Relaxed structures: amorphous SiO2/HfO2 with an oxide layer of 75% Tb and 25% Sr

Each slab has the added oxide between SiO2 below and HfO2 above. Learned potentials melted, quenched and relaxed it. DFT then relaxed only its middle, for up to 12 steps.

A slab (Hf24O107Si24Sr2Tb6), relaxed in r2SCAN:
163
Lattice="10.5 0 0 0 10.5 0 0 0 29" pbc="T T F"
O 3.771 7.743 5.161
O 9.585 5.311 5.265
O 9.933 0.17 5.439
O 9.465 2.635 5.388
O 1.26 6.575 5.438
O 5.697 9.625 5.442
O 1.648 9.165 5.539
O 7.476 1.032 5.802
O 9.752 8.157 5.818
O 6.062 6.858 5.932
Si 2.315 7.725 5.857
Si 5.131 8.196 5.948
Si 10.224 6.617 6.003
O 4.958 1.707 6.138
Si 9.016 1.282 6.155
Si 9.757 3.975 6.193
Si 0.182 9.459 6.155
Si 6.038 0.501 6.264
O 5.662 4.224 6.506
O 0.708 3.971 6.91
Si 4.71 3.021 7.076
O 3.136 3.356 7.104
Si 5.891 5.716 7.106
O 8.655 4.036 7.381
O 2.402 7.455 7.467
O 4.741 8.423 7.519
O 9.818 6.382 7.574
O 0.458 9.829 7.731
O 6.136 0.165 7.824
O 9.345 1.273 7.776
Si 1.774 3.389 7.975
O 4.539 5.926 7.998
O 7.151 5.95 8.095
Si 8.667 5.42 8.215
Si 3.788 7.325 8.274
O 1.317 1.88 8.406
Si 0.189 0.711 8.565
O 5.104 2.772 8.621
O 1.966 4.381 9.223
Si 5.443 10.246 9.255
O 3.823 9.983 9.366
O 9.087 5.375 9.795
O 3.653 7.491 9.859
O 6.263 9.003 9.903
O 10.303 0.572 10.092
Si 5.065 2.575 10.228
O 5.455 0.964 10.418
Si 3.122 8.937 10.437
O 1.542 8.948 10.486
Si 2.165 3.767 10.683
O 3.48 2.794 10.758
O 8.307 7.603 10.956
O 0.849 2.887 11.088
O 6.024 3.316 11.23
Si 9.022 6.156 11.244
Si 7.167 8.691 11.225
Si 0.141 1.45 11.396
O 7.917 10.101 11.467
O 2.22 4.901 11.826
O 0.066 6.595 11.862
O 3.631 9.129 11.992
O 9.208 1.757 12.123
O 1.172 0.641 12.314
O 8.252 5.329 12.339
O 6.229 8.423 12.523
Tb 1.008 8.92 12.538
Si 8.327 0.521 12.717
Tb 4.967 0.439 12.842
Si 1.268 5.849 12.791
Tb 6.654 4.186 13.13
O 5.117 5.705 13.076
O 2.251 7.09 13.29
Sr 2.015 2.656 13.444
Hf 4.672 7.491 13.475
O 7.024 0.9 13.564
O 9.377 10.091 13.589
O 0.602 4.908 13.873
O 4.311 2.147 14.028
O 4.493 9.63 14.483
O 0.171 1.723 14.763
Si 10.248 0.182 14.929
O 0.976 9.598 14.863
O 8.181 3.619 14.956
O 5.387 7.354 15.344
O 2.289 3.787 15.57
Tb 10.498 3.719 15.673
Sr 6.849 9.536 15.714
Hf 3.843 2.783 15.953
O 5.701 3.875 16.001
Tb 2.94 9.471 15.961
O 9.092 0.103 16.079
O 2.649 1.119 16.154
Si 7.306 3.798 16.285
O 7.656 5.255 16.983
Tb 5.517 6.346 17.278
O 7.685 2.701 17.47
O 3.231 7.764 17.527
O 0.219 5.083 17.55
O 0.184 2.417 17.691
O 3.649 5.216 17.743
O 7.503 7.715 17.656
O 0.49 10.392 17.847
O 0.228 7.568 17.855
Hf 9.084 0.912 18.012
O 3.687 2.543 17.971
O 3.813 10.258 17.959
O 7.189 10.44 18.014
Hf 1.929 6.226 18.136
Hf 9.056 6.364 18.135
Hf 2.17 1.061 18.241
O 5.781 4.902 19.125
Hf 0.219 3.648 19.305
Hf 3.95 3.894 19.347
Hf 3.619 8.813 19.277
Hf 7.372 8.926 19.27
Hf 0.34 8.996 19.344
Hf 7.209 3.517 19.386
O 8.93 4.827 19.426
O 9.126 10.067 19.538
O 1.94 4.814 19.558
O 5.496 7.989 19.569
O 2.05 10.068 19.743
O 1.847 2.306 19.826
O 8.989 2.262 19.76
O 2.011 7.491 19.791
O 8.977 7.557 19.805
O 5.553 2.453 19.865
O 3.753 3.498 21.45
O 0.247 3.499 21.456
O 7.251 3.499 21.453
O 0.252 8.75 21.466
O 3.754 8.751 21.466
O 7.255 8.753 21.467
O 3.753 6.224 21.649
O 0.251 0.972 21.653
O 3.752 0.971 21.652
O 7.252 0.972 21.66
O 0.253 6.224 21.654
O 7.252 6.227 21.654
Hf 2.002 2.088 21.936
Hf 5.501 2.087 21.938
Hf 9.001 2.09 21.942
Hf 2.003 7.341 21.947
Hf 5.502 7.342 21.946
Hf 9.003 7.342 21.948
Hf 0.251 4.753 23.04
Hf 3.752 4.751 23.035
Hf 7.25 4.751 23.038
Hf 0.252 10.006 23.049
Hf 3.751 10.005 23.049
Hf 7.252 10.004 23.053
O 2.003 3.46 23.405
O 5.5 3.457 23.407
O 8.998 3.459 23.413
O 2.002 8.712 23.42
O 5.503 8.709 23.422
O 9.005 8.712 23.423
O 2.002 0.655 23.471
O 5.498 0.653 23.474
O 9.003 0.655 23.474
O 2.003 5.9 23.468
O 5.499 5.899 23.467
O 9.001 5.9 23.468

A slab (Hf24O107Si24Sr2Tb6), relaxed in r2SCAN:
163
Lattice="10.5 0 0 0 10.5 0 0 0 29" pbc="T T F"
O 0.125 0.099 5.076
O 0.422 7.996 5.133
O 2.744 9.601 5.283
O 8.546 9.056 5.38
O 8.246 1.367 5.5
Si 1.164 9.407 5.542
O 8.871 6.288 5.643
O 7.656 3.997 5.685
Si 9.131 0.048 5.783
Si 9.46 7.758 5.863
O 4.395 0.877 6.233
O 6.388 6.367 6.22
O 4.925 8.612 6.298
Si 7.702 5.45 6.419
Si 7.792 2.586 6.49
Si 3.871 9.848 6.468
O 3.899 6.18 6.94
O 3.931 3.467 7.044
Si 5.206 7.167 6.981
O 6.352 2.299 7.144
O 1.158 9.436 7.153
Si 4.771 2.083 7.276
O 9.299 10.493 7.412
O 9.624 7.905 7.499
O 8.867 2.793 7.701
Si 3.706 4.853 7.876
O 7.91 5.144 8.025
Si 10.282 9.322 7.96
O 3.472 9.816 8.056
O 5.641 7.363 8.546
O 2.251 5.004 8.575
O 4.45 1.598 8.789
Si 8.786 3.986 8.812
O 10.31 4.391 9.034
O 4.812 4.986 9.099
Si 4.039 0.129 9.318
O 10.344 9.346 9.564
Si 1.281 4.351 9.7
Si 5.349 6.365 9.79
O 1.739 2.793 9.987
O 5.413 10.003 9.975
O 6.856 1.72 10.144
O 2.755 0.298 10.274
O 8.146 3.855 10.286
O 6.724 6.207 10.631
Si 6.605 0.268 10.808
O 8.145 10.183 10.813
Si 1.805 1.467 10.91
O 4.274 6.936 10.897
Si 9.786 10.075 10.897
O 1.233 5.202 11.043
O 0.268 0.88 11.065
Si 7.207 2.903 11.19
O 5.804 3.403 11.832
Si 7.129 6.428 12.174
O 5.959 0.548 12.285
O 2.603 1.719 12.319
O 10.052 9.24 12.257
O 8.142 2.327 12.425
O 7.913 7.827 12.354
Si 4.232 7.006 12.519
Tb 10.468 5.151 12.696
O 8.062 5.269 12.791
O 0.227 2.955 12.905
Hf 4.68 2.128 12.958
O 3.9 8.518 13.021
O 5.729 6.503 13.057
O 3.191 5.95 13.171
Si 9.188 8.306 13.257
Si 9.37 2.351 13.493
O 10.166 7.108 13.745
O 9.711 0.932 14.152
O 3.49 3.451 14.197
O 4.102 0.532 14.287
Tb 1.459 1.272 14.281
Si 3.56 9.471 14.335
O 5.986 2.493 14.4
Si 2.854 4.936 14.414
Sr 7.168 0.323 14.534
O 1.242 4.847 14.552
O 1.987 9.645 14.61
O 8.947 3.325 14.747
Tb 7.043 4.437 14.693
O 8.63 8.879 14.678
O 4.469 8.746 15.509
O 3.481 5.617 15.761
O 8.743 5.637 16.018
Tb 9.902 7.456 15.96
O 6.237 6.067 16.059
Sr 4.585 2.265 16.317
Tb 10.438 4.162 16.283
O 1.43 2.272 16.368
Hf 4.602 7.082 16.493
O 6.67 3.617 16.888
O 0.877 6.225 16.97
O 6.506 0.743 17.094
Hf 7.364 5.645 17.7
O 3.37 0.84 18.031
O 8.657 7.5 17.969
O 8.764 3.962 18.096
O 3.318 7.317 18.088
O 8.754 0.634 18.196
Hf 7.377 2.252 18.221
O 3.355 3.955 18.178
O 5.894 7.446 18.154
Tb 7.241 9.37 18.196
Hf 2.001 2.3 18.312
O 0.828 4.022 18.399
Hf 2.043 5.714 18.468
O 6.102 4.988 19.163
O 0.33 9.158 19.297
O 5.681 2.17 19.374
O 0.562 1.872 19.609
O 5.65 9.527 19.615
Hf 4.335 0.537 19.72
Hf 4.466 7.765 19.711
Hf 9.862 0.309 19.777
Hf 4.611 3.964 19.784
Hf 9.798 4.048 19.791
O 0.648 6.075 19.841
Hf 9.739 7.543 19.753
O 3.208 2.293 20.247
O 8.482 2.401 20.191
O 8.589 5.731 20.171
O 3.475 5.799 20.185
O 8.41 9.219 20.226
O 3.236 9.279 20.228
O 4.403 0.532 21.861
O 9.656 0.534 21.873
O 4.404 4.04 21.866
O 9.655 4.036 21.874
O 4.403 7.532 21.863
O 9.656 7.531 21.873
O 1.877 0.532 22.059
O 7.128 0.534 22.063
O 1.874 4.036 22.054
O 7.129 4.034 22.064
O 1.873 7.53 22.06
O 7.128 7.534 22.066
Hf 2.993 2.285 22.341
Hf 2.994 5.784 22.346
Hf 2.991 9.282 22.343
Hf 8.246 2.283 22.354
Hf 8.246 5.786 22.357
Hf 8.244 9.284 22.355
Hf 5.654 0.532 23.448
Hf 0.411 0.532 23.454
Hf 0.412 4.033 23.455
Hf 5.657 4.034 23.451
Hf 0.409 7.531 23.458
Hf 5.653 7.533 23.452
O 4.361 2.285 23.816
O 9.615 2.284 23.828
O 4.359 5.792 23.825
O 9.613 5.789 23.834
O 4.36 9.285 23.816
O 9.617 9.285 23.827
O 1.558 2.286 23.871
O 6.802 2.283 23.875
O 1.558 5.779 23.878
O 6.801 5.782 23.879
O 1.559 9.28 23.877
O 6.802 9.284 23.879

A slab (Hf24O107Si24Sr2Tb6), relaxed in r2SCAN:
163
Lattice="10.5 0 0 0 10.5 0 0 0 29" pbc="T T F"
O 7.008 1.477 5.313
O 7.602 4.289 5.346
O 7.91 9.407 5.398
O 3.692 1.853 5.513
O 3.615 4.779 5.613
O 8.846 6.849 5.571
O 2.352 7.379 5.688
O 5.194 10.15 5.717
O 0.074 8.82 5.921
O 2.514 9.981 6.015
Si 6.789 10.482 5.957
Si 7.038 2.917 6.082
Si 9.007 8.393 6.124
Si 7.943 5.652 6.218
Si 3.836 0.393 6.267
Si 3.943 3.288 6.267
Si 2.973 6.073 6.436
Si 1.629 8.667 6.409
O 6.534 6.389 6.53
O 5.534 3.272 6.623
O 8.116 2.613 7.249
O 1.665 5.462 7.187
O 4.109 6.675 7.442
O 2.869 3.189 7.497
O 8.678 5.124 7.582
O 6.96 10.434 7.578
O 8.649 8.45 7.722
O 0.127 3.354 7.801
O 3.984 0.674 7.872
Si 5.672 6.67 7.862
Si 1.584 4.051 7.965
O 1.655 8.47 8.035
Si 9.042 3.619 8.096
Si 7.398 9.168 8.498
O 6.181 8.06 8.557
O 5.913 5.393 8.83
O 0.541 0.15 9.088
Si 1.359 9.341 9.351
Si 3.861 0.389 9.472
O 1.545 4.296 9.614
O 9.037 3.526 9.694
O 2.884 9.68 9.897
O 7.65 9.608 10.032
O 5.289 0.13 10.156
O 3.199 1.723 10.179
O 6.559 3.29 10.215
Si 5.713 4.667 10.23
O 4.199 4.162 10.404
O 0.673 8.36 10.487
Sr 0.466 1.786 10.604
Si 8.002 2.933 10.82
O 8.528 1.464 11.064
Si 6.395 9.881 11.073
Si 3.774 2.825 11.243
Si 1.57 4.685 11.187
O 6.112 5.685 11.416
O 5.891 8.37 11.416
O 2.334 6.069 11.481
O 2.349 3.41 11.929
O 0.129 4.682 11.907
Si 0.503 8.487 12.069
O 8.171 3.782 12.195
O 4.821 2.324 12.278
Si 5.967 7.056 12.291
O 6.661 0.099 12.486
O 0.379 10.098 12.53
Si 2.814 6.789 12.844
O 2.093 8.287 12.778
O 4.428 6.878 12.922
O 10.054 7.543 12.88
Si 9.6 3.949 12.993
Tb 8.729 0.684 13.18
O 10.246 2.469 13.217
O 6.918 6.881 13.559
O 3.062 0.86 14.028
Hf 1.737 10.06 14.123
Tb 5.332 1.306 14.193
O 2.438 5.926 14.155
O 9.22 4.742 14.331
Tb 5.47 5.187 14.499
Sr 2.18 3.285 14.628
O 8.758 9.462 14.553
O 4.673 3.251 14.846
Tb 8.977 7.126 14.796
O 7.635 1.522 14.945
O 2.302 8.745 15.467
O 0.765 0.29 15.783
O 0.366 6.533 15.948
O 5.891 10.076 15.927
O 4.436 6.371 15.958
O 0.172 2.863 16.066
Tb 8.378 3.407 16.124
O 6.95 5.213 16.101
Hf 2.459 6.779 16.074
Hf 7.888 10.101 16.209
Si 0.236 1.495 16.826
O 8.491 8.289 16.885
O 9.239 0.978 17.259
Hf 1.82 9.687 17.337
O 3.516 0.36 17.448
O 2.129 5.205 17.381
O 9.383 4.673 17.625
Hf 5.761 5.956 17.583
O 3.406 8.251 17.701
Hf 5.172 9.645 17.813
O 0.991 7.946 17.941
O 4.644 4.445 17.974
Hf 0.271 6.037 17.979
O 1.243 1.28 18.065
O 5.999 7.912 18.084
O 7.509 2.851 18.328
O 7.042 10.371 18.354
O 7.01 5.829 19.123
Tb 8.017 8.059 19.12
Hf 3.189 4.681 19.212
Hf 8.423 1.108 19.284
Hf 8.346 4.401 19.315
Hf 2.984 0.962 19.374
O 1.878 9.742 19.431
Hf 2.525 7.776 19.506
O 1.578 6.027 19.628
O 9.507 6.32 19.663
O 3.708 2.783 19.772
O 4.136 6.403 19.756
O 9.324 9.892 19.786
O 4.467 10.076 19.76
O 9.557 2.738 19.877
O 3.037 4.573 21.444
O 8.286 4.562 21.445
O 3.036 8.081 21.448
O 8.286 8.065 21.448
O 3.037 1.079 21.451
O 8.286 1.062 21.45
O 0.316 1.072 21.646
O 5.566 1.07 21.643
O 0.316 4.569 21.646
O 5.565 4.57 21.64
O 0.314 8.075 21.648
O 5.565 8.073 21.642
Hf 4.45 2.82 21.929
Hf 9.702 2.819 21.932
Hf 4.454 6.322 21.926
Hf 9.704 6.319 21.931
Hf 4.449 9.822 21.933
Hf 9.7 9.822 21.935
Hf 1.786 1.075 23.038
Hf 7.035 1.065 23.035
Hf 1.791 4.572 23.032
Hf 7.038 4.565 23.03
Hf 1.788 8.075 23.035
Hf 7.037 8.065 23.033
O 3.084 2.828 23.406
O 8.331 2.813 23.403
O 3.087 6.325 23.398
O 8.335 6.309 23.403
O 3.082 9.826 23.408
O 8.331 9.81 23.409
O 0.641 2.824 23.462
O 5.889 2.818 23.457
O 0.646 6.324 23.457
O 5.893 6.318 23.454
O 0.639 9.827 23.464
O 5.888 9.818 23.461

A slab (Hf24O107Si24Sr2Tb6), relaxed in r2SCAN:
163
Lattice="10.5 0 0 0 10.5 0 0 0 29" pbc="T T F"
O 0.666 5.363 5.102
O 9.705 2.914 5.184
O 4.953 0.424 5.542
O 2.442 7.147 5.471
O 10.183 0.298 5.611
O 7.594 1.298 5.622
O 0.193 8.203 5.708
O 2.316 9.972 5.708
Si 10.303 4.247 5.917
Si 0.956 6.766 5.925
Si 9.18 1.547 5.96
O 4.221 5.457 5.95
O 5.508 2.968 6.078
Si 6.073 1.426 6.224
O 6.653 5.391 6.215
O 4.506 8.368 6.17
Si 0.749 9.684 6.174
Si 3.874 9.891 6.245
O 9.153 5.271 6.376
Si 3.725 6.947 6.407
Si 5.353 4.503 6.595
O 0.578 3.699 7.239
Si 7.882 5.614 7.221
O 0.909 6.389 7.524
O 9.308 1.839 7.559
O 6.154 0.969 7.79
O 0.769 9.697 7.807
O 3.804 10.355 7.809
O 7.91 7.113 7.871
O 3.369 6.848 8.004
O 5.13 4.514 8.216
Si 10.492 2.656 8.334
O 7.689 4.542 8.442
O 1.204 1.643 8.712
Si 2.011 6.292 8.71
Si 4.909 0.551 8.759
O 5.834 9.315 8.757
Si 6.746 7.982 8.972
Si 1.075 0.03 9.189
Si 6.299 5.042 9.223
O 5.869 6.616 9.173
O 9.958 3.34 9.68
O 4.351 1.517 9.844
O 2.37 9.958 10.04
O 1.99 5.786 10.135
O 10.29 10.175 10.135
O 7.238 8.282 10.513
O 6.381 4.649 10.771
O 4.502 8.694 11.247
O 8.116 0.652 11.331
Si 9.923 3.098 11.289
Si 9.688 0.257 11.537
Si 4.312 1.892 11.478
Si 3.171 9.637 11.452
O 0.06 1.663 11.665
O 5.894 1.937 11.744
Si 6.091 8.311 11.704
O 8.383 3.109 11.85
O 8.613 5.973 11.766
O 3.583 3.196 11.915
O 0.167 4.296 12.031
Sr 3.589 5.49 12.008
O 3.639 0.54 12.118
Si 7.061 5.471 12.078
O 5.97 6.728 12.143
Si 7.404 1.837 12.19
O 0.868 6.608 12.538
O 2.095 8.97 12.47
Si 10.007 5.662 12.643
O 6.545 9.177 12.941
O 9.762 9.974 12.921
O 6.822 4.651 13.402
Si 1.724 7.677 13.455
O 7.401 1.667 13.809
O 3.183 7.133 13.971
O 9.472 5.477 14.13
Tb 7.612 10.113 14.536
O 0.716 8.149 14.569
Tb 0.68 10.382 14.616
O 10.113 1.977 14.741
Tb 8.154 3.635 14.826
O 2.743 9.407 15.578
Hf 4.159 8.18 15.696
O 2.271 1.408 15.757
O 2.318 4.079 15.813
O 5.901 9.32 15.788
O 9.379 9.757 15.811
Tb 4.104 2.735 15.909
Sr 9.571 7.157 15.882
O 6.068 3.86 16.037
Hf 0.74 2.73 16.117
O 9.757 4.129 16.321
O 3.809 6.534 16.907
O 0.351 1.122 17.513
O 4.563 1.134 17.454
Hf 2.405 5.216 17.524
O 0.593 6.188 17.533
O 7.671 0.735 17.613
O 7.935 5.919 17.575
Tb 2.459 10.32 17.602
O 7.787 8.642 17.727
O 0.631 8.893 17.733
O 4.261 8.963 17.682
Hf 6.284 4.613 17.895
Hf 6.073 9.949 17.923
Hf 9.399 10.008 17.913
O 7.885 3.417 17.986
O 4.066 3.798 17.985
O 1.032 3.635 18.223
Hf 9.572 4.752 18.227
Hf 4.422 2.138 19.244
O 6.013 6.182 19.18
Tb 4.173 7.42 19.243
Hf 7.735 7.34 19.276
Hf 0.75 7.534 19.27
O 2.509 1.468 19.366
Hf 0.555 2.035 19.378
Hf 7.711 1.976 19.351
O 2.374 6.099 19.372
O 5.973 0.882 19.548
O 9.41 0.867 19.576
O 9.519 6.267 19.601
O 6.017 3.462 19.706
O 6.107 8.785 19.69
O 9.463 8.783 19.72
O 9.523 3.435 19.837
O 2.365 8.838 19.759
O 0.729 2.404 21.438
O 4.232 2.401 21.433
O 7.73 2.405 21.433
O 0.737 7.654 21.42
O 4.232 7.652 21.431
O 7.731 7.655 21.424
O 0.737 4.929 21.622
O 4.234 4.929 21.623
O 7.735 4.932 21.621
O 0.735 10.184 21.617
O 4.236 10.18 21.629
O 7.733 10.182 21.624
Hf 2.485 3.813 21.916
Hf 5.984 3.815 21.912
Hf 9.483 3.817 21.917
Hf 2.484 9.066 21.909
Hf 5.985 9.067 21.914
Hf 9.484 9.069 21.902
Hf 0.733 1.149 23.018
Hf 4.235 1.152 23.018
Hf 7.734 1.153 23.017
Hf 0.737 6.406 23.006
Hf 4.236 6.4 23.013
Hf 7.735 6.405 23.009
O 2.481 0.003 23.437
O 5.987 0.004 23.445
O 9.486 0.005 23.434
O 2.484 2.446 23.392
O 5.982 2.446 23.387
O 9.477 2.449 23.394
O 2.487 5.255 23.438
O 5.985 5.253 23.437
O 9.486 5.26 23.436
O 2.479 7.698 23.383
O 5.988 7.695 23.386
O 9.485 7.7 23.373

A slab (Hf24O107Si24Sr2Tb6), relaxed in r2SCAN:
163
Lattice="10.5 0 0 0 10.5 0 0 0 30" pbc="T T F"
O 6.724 8.22 5.43
O 9.567 7.525 5.452
O 1.742 6.793 5.907
O 4.538 7.1 5.951
Si 8.147 7.855 6.22
Si 0.199 6.823 6.43
Si 5.357 8.448 6.369
O 7.968 3.675 6.6
O 10.166 5.298 6.679
Si 3.17 6.574 6.679
O 4.016 9.436 6.71
O 6.979 1.038 6.892
O 5.403 3.307 6.88
O 3.407 5.007 6.931
O 8.493 9.266 7.002
O 7.877 6.436 7.064
Si 6.842 2.643 7.228
Si 8.683 5.002 7.285
O 6.141 8.973 7.726
Si 7.304 10.127 7.713
Si 4.506 4.257 7.847
O 0.11 7.643 7.832
O 3.148 7.397 8.084
Si 3.329 9.028 8.159
O 1.824 9.548 8.409
O 6.963 2.756 8.838
O 5.345 5.358 8.76
O 3.683 3.305 8.858
O 8.854 4.557 8.859
Si 0.592 8.653 8.995
O 7.638 0.006 9.24
O 9.391 1.949 9.485
Si 8.339 3.196 9.525
O 4.172 9.455 9.475
O 10.077 9.801 9.479
O 1.031 7.696 10.205
Si 5.401 5.84 10.318
Si 8.693 9.82 10.276
Si 4.001 3.169 10.504
O 4.715 7.249 10.728
O 8.282 8.335 10.725
O 6.934 6.006 10.775
O 4.905 1.862 10.879
Si 4.257 8.798 10.954
Si 9.423 1.902 11.133
O 4.763 4.528 11.056
O 8.236 3.103 11.168
O 2.697 3.06 11.424
O 8.975 0.366 11.554
O 0.275 2.528 11.607
Si 7.99 6.971 11.603
Si 1.554 7.717 11.725
O 5.222 9.844 11.731
O 2.855 8.743 11.786
Si 5.352 0.917 12.128
O 9.081 5.988 12.15
O 1.982 6.296 12.282
Si 1.65 2.335 12.426
O 0.35 8.395 12.614
O 1.826 0.812 12.779
O 6.767 1.25 12.768
O 7.158 7.601 12.896
Sr 7.746 4.24 13.243
O 4.386 1.25 13.459
O 9.215 2.358 13.761
O 1.521 3.235 13.819
Tb 8.285 0.487 14.116
Tb 1.697 5.46 14.167
Si 10.486 8.301 14.194
Si 7.592 7.427 14.447
O 4.596 9.271 14.516
Tb 2.628 10.277 14.472
O 9.211 7.368 14.582
O 10.151 9.786 14.71
O 5.546 3.308 14.771
Si 5.034 1.798 14.868
O 1.366 7.717 14.855
O 6.881 6.152 15.11
O 7.205 8.9 15.131
Hf 10.476 2.682 15.26
O 10.337 4.719 15.325
O 6.22 0.707 15.54
Si 5.726 9.496 15.568
O 1.307 1.227 15.797
O 3.183 5.964 15.833
O 3.821 1.471 15.878
O 8.841 1.525 16.246
Tb 5.285 4.995 16.18
O 2.742 9.257 16.624
Hf 2.188 7.398 16.918
O 5.412 9.073 17.072
Sr 0.057 10.009 17.137
Hf 2.448 2.248 17.249
O 0.687 3.197 17.239
O 0.275 7.365 17.208
O 6.781 3.511 17.288
O 3.805 3.791 17.372
Tb 10.372 5.231 17.472
Hf 7.317 1.477 17.596
Hf 3.955 9.726 18.321
O 2.35 0.605 18.376
O 5.401 0.847 18.468
O 8.487 10.456 18.474
O 1.947 5.803 18.623
O 5.434 5.745 18.694
O 8.638 5.323 18.816
O 2.454 8.297 18.944
Hf 6.905 4.227 19.16
Hf 3.576 4.533 19.206
O 2.305 3.084 19.386
O 7.446 2.328 19.456
O 4.853 8.68 19.781
O 5.136 3.418 20.046
O 10.219 8.074 20.079
Hf 1.67 7.035 20.281
O 7.518 8.005 20.261
Hf 8.748 9.748 20.273
Tb 1.778 1.289 20.378
Hf 5.58 1.452 20.395
Hf 8.93 6.528 20.436
Hf 5.589 7.067 20.373
O 3.79 0.543 20.839
O 3.6 6.021 20.772
O 10.439 0.208 20.87
O 7.103 5.506 20.907
O 0.223 5.652 20.886
O 7.101 0.208 20.97
O 1.888 1.65 22.559
O 5.4 1.651 22.556
O 8.893 1.657 22.556
O 1.897 6.899 22.552
O 5.392 6.902 22.554
O 8.892 6.905 22.551
O 1.894 4.37 22.747
O 5.393 4.372 22.744
O 1.891 9.622 22.749
O 8.892 9.627 22.748
O 8.893 4.377 22.752
O 5.392 9.624 22.753
Hf 0.142 0.242 23.04
Hf 3.642 0.236 23.039
Hf 7.142 0.243 23.041
Hf 0.144 5.489 23.034
Hf 3.643 5.488 23.035
Hf 7.142 5.491 23.034
Hf 1.892 2.903 24.142
Hf 5.394 2.905 24.139
Hf 8.893 2.904 24.143
Hf 1.891 8.15 24.137
Hf 5.391 8.151 24.14
Hf 8.891 8.155 24.136
O 0.14 1.609 24.517
O 3.645 1.608 24.509
O 7.147 1.61 24.517
O 0.145 6.858 24.506
O 3.643 6.856 24.509
O 7.141 6.859 24.509
O 3.643 4.05 24.565
O 0.144 4.052 24.566
O 7.14 4.053 24.563
O 0.14 9.3 24.564
O 3.639 9.298 24.568
O 7.142 9.3 24.566

A slab (Hf24O107Si24Sr2Tb6), relaxed in r2SCAN:
163
Lattice="10.5 0 0 0 10.5 0 0 0 29" pbc="T T F"
O 8.241 4.316 5.066
O 5.349 4.508 5.198
O 0.232 5.026 5.185
O 10.277 2.437 5.587
O 2.716 5.594 5.599
O 0.695 7.567 5.655
Si 9.689 3.949 5.771
O 0.072 10.287 5.833
Si 6.854 4.629 5.88
O 8.18 1.117 6.027
Si 1.188 6.043 6.002
O 2.595 9.152 6.014
Si 3.985 4.705 6.124
O 5.634 1.477 6.247
Si 0.996 9.025 6.322
Si 9.772 1.103 6.385
O 3.477 3.138 6.362
O 6.851 6.189 6.39
O 5.046 8.304 6.827
Si 7.044 1.832 6.942
O 6.988 3.467 7.032
Si 4.295 1.884 7.059
Si 3.743 9.258 7.163
Si 5.669 6.847 7.329
O 3.729 0.395 7.377
O 9.613 4.097 7.398
O 4.532 5.652 7.374
O 0.929 5.877 7.613
O 0.747 9.041 7.932
O 9.845 1.242 8.037
O 7.288 1.22 8.438
O 4.702 2.615 8.444
Si 10.188 5.199 8.437
O 3.22 8.6 8.556
O 8.946 6.193 8.721
O 6.398 7.083 8.754
Si 8.721 0.697 9.039
O 8.545 9.598 9.244
Si 1.684 8.946 9.287
O 2.567 3.541 9.565
Si 7.615 6.356 9.564
O 0.096 4.457 9.776
Si 4.021 2.893 9.881
O 1.405 7.633 10.194
O 1.193 10.315 10.248
O 7.119 5.001 10.275
O 9.322 1.229 10.472
Si 1.387 3.966 10.58
Si 7.931 8.958 10.605
O 6.32 9.121 10.592
O 4.773 4.035 10.703
O 3.982 1.589 10.839
O 8.07 7.346 10.758
Si 0.352 0.957 11.186
O 5.248 6.583 11.24
O 1.05 2.499 11.284
Si 5.835 5.073 11.268
O 1.802 5.256 11.531
Si 1.239 6.868 11.652
Si 5.567 8.14 11.669
O 4.121 8.826 11.67
O 8.576 9.52 11.937
O 10.254 6.777 12.149
O 8.577 3.334 12.244
Si 4.144 1.229 12.438
Tb 8.024 1.195 12.584
O 10.431 0.748 12.737
O 2.049 7.815 12.726
O 2.881 0.153 12.787
O 5.667 0.723 12.777
O 6.211 4.662 12.808
Si 3.129 9.02 12.94
O 6.375 8.058 13.083
Si 7.753 4.172 13.339
O 3.849 2.468 13.428
Tb 8.791 7.631 13.38
Sr 1.437 2.691 13.871
O 8.378 5.506 14.044
O 3.848 8.788 14.346
O 8.019 10.48 14.415
O 7.467 3.065 14.537
Tb 5.848 9.796 14.681
Sr 4.721 6.508 14.895
O 10.176 8.462 15.035
Tb 5.194 3.049 15.19
Hf 9.785 10.336 15.227
O 0.391 4.348 15.386
O 3.373 4.474 15.375
O 0.655 1.184 15.547
O 5.74 1.071 15.992
O 6.216 4.881 16.049
O 6.178 8.132 16.022
Tb 8.804 4.501 16.09
Hf 1.877 4.601 16.61
O 2.303 2.642 17.224
O 1.946 6.534 17.153
O 9.518 10.234 17.239
O 9.428 6.34 17.265
Tb 0.452 8.053 17.345
O 9.875 2.844 17.451
O 1.639 9.956 17.538
Hf 0.828 1.308 17.617
O 4.449 6.446 17.555
O 4.979 2.972 17.707
O 4.379 9.871 17.689
Hf 5.607 8.173 17.891
Hf 5.739 0.951 17.977
Hf 5.8 4.921 17.973
O 7.721 4.366 18.285
O 6.86 9.649 18.45
O 6.778 6.695 18.712
O 7.502 1.499 18.815
O 2.176 4.606 18.824
Hf 3.311 2.907 19.077
Hf 8.883 2.951 19.141
Hf 8.679 6.29 19.075
Hf 3.012 6.463 19.073
Hf 2.939 9.835 19.129
Hf 8.645 10.129 19.079
O 2.087 1.252 19.311
O 1.843 8.083 19.279
O 9.485 8.222 19.361
O 4.593 1.197 19.626
O 9.96 1.16 19.563
O 4.579 4.699 19.643
O 4.398 8.15 19.629
O 9.812 4.714 19.7
O 3.35 2.943 21.263
O 8.599 2.937 21.264
O 3.349 6.438 21.263
O 8.598 6.441 21.263
O 3.348 9.937 21.262
O 8.598 9.94 21.264
O 0.629 2.938 21.459
O 5.878 2.938 21.461
O 0.627 6.434 21.46
O 5.877 6.44 21.459
O 0.625 9.937 21.46
O 5.878 9.939 21.46
Hf 4.766 1.188 21.744
Hf 10.014 1.188 21.746
Hf 4.764 4.689 21.746
Hf 10.014 4.686 21.747
Hf 4.764 8.19 21.745
Hf 10.013 8.186 21.745
Hf 2.102 2.938 22.85
Hf 2.101 6.435 22.85
Hf 7.35 6.439 22.849
Hf 2.1 9.936 22.847
Hf 7.351 2.938 22.85
Hf 7.352 9.938 22.851
O 3.398 1.19 23.215
O 8.648 1.191 23.221
O 3.397 4.691 23.222
O 8.645 4.689 23.218
O 3.398 8.188 23.22
O 8.649 8.189 23.222
O 0.956 1.188 23.273
O 6.206 1.188 23.275
O 0.955 4.686 23.276
O 6.204 4.69 23.273
O 0.957 8.186 23.27
O 6.207 8.191 23.273
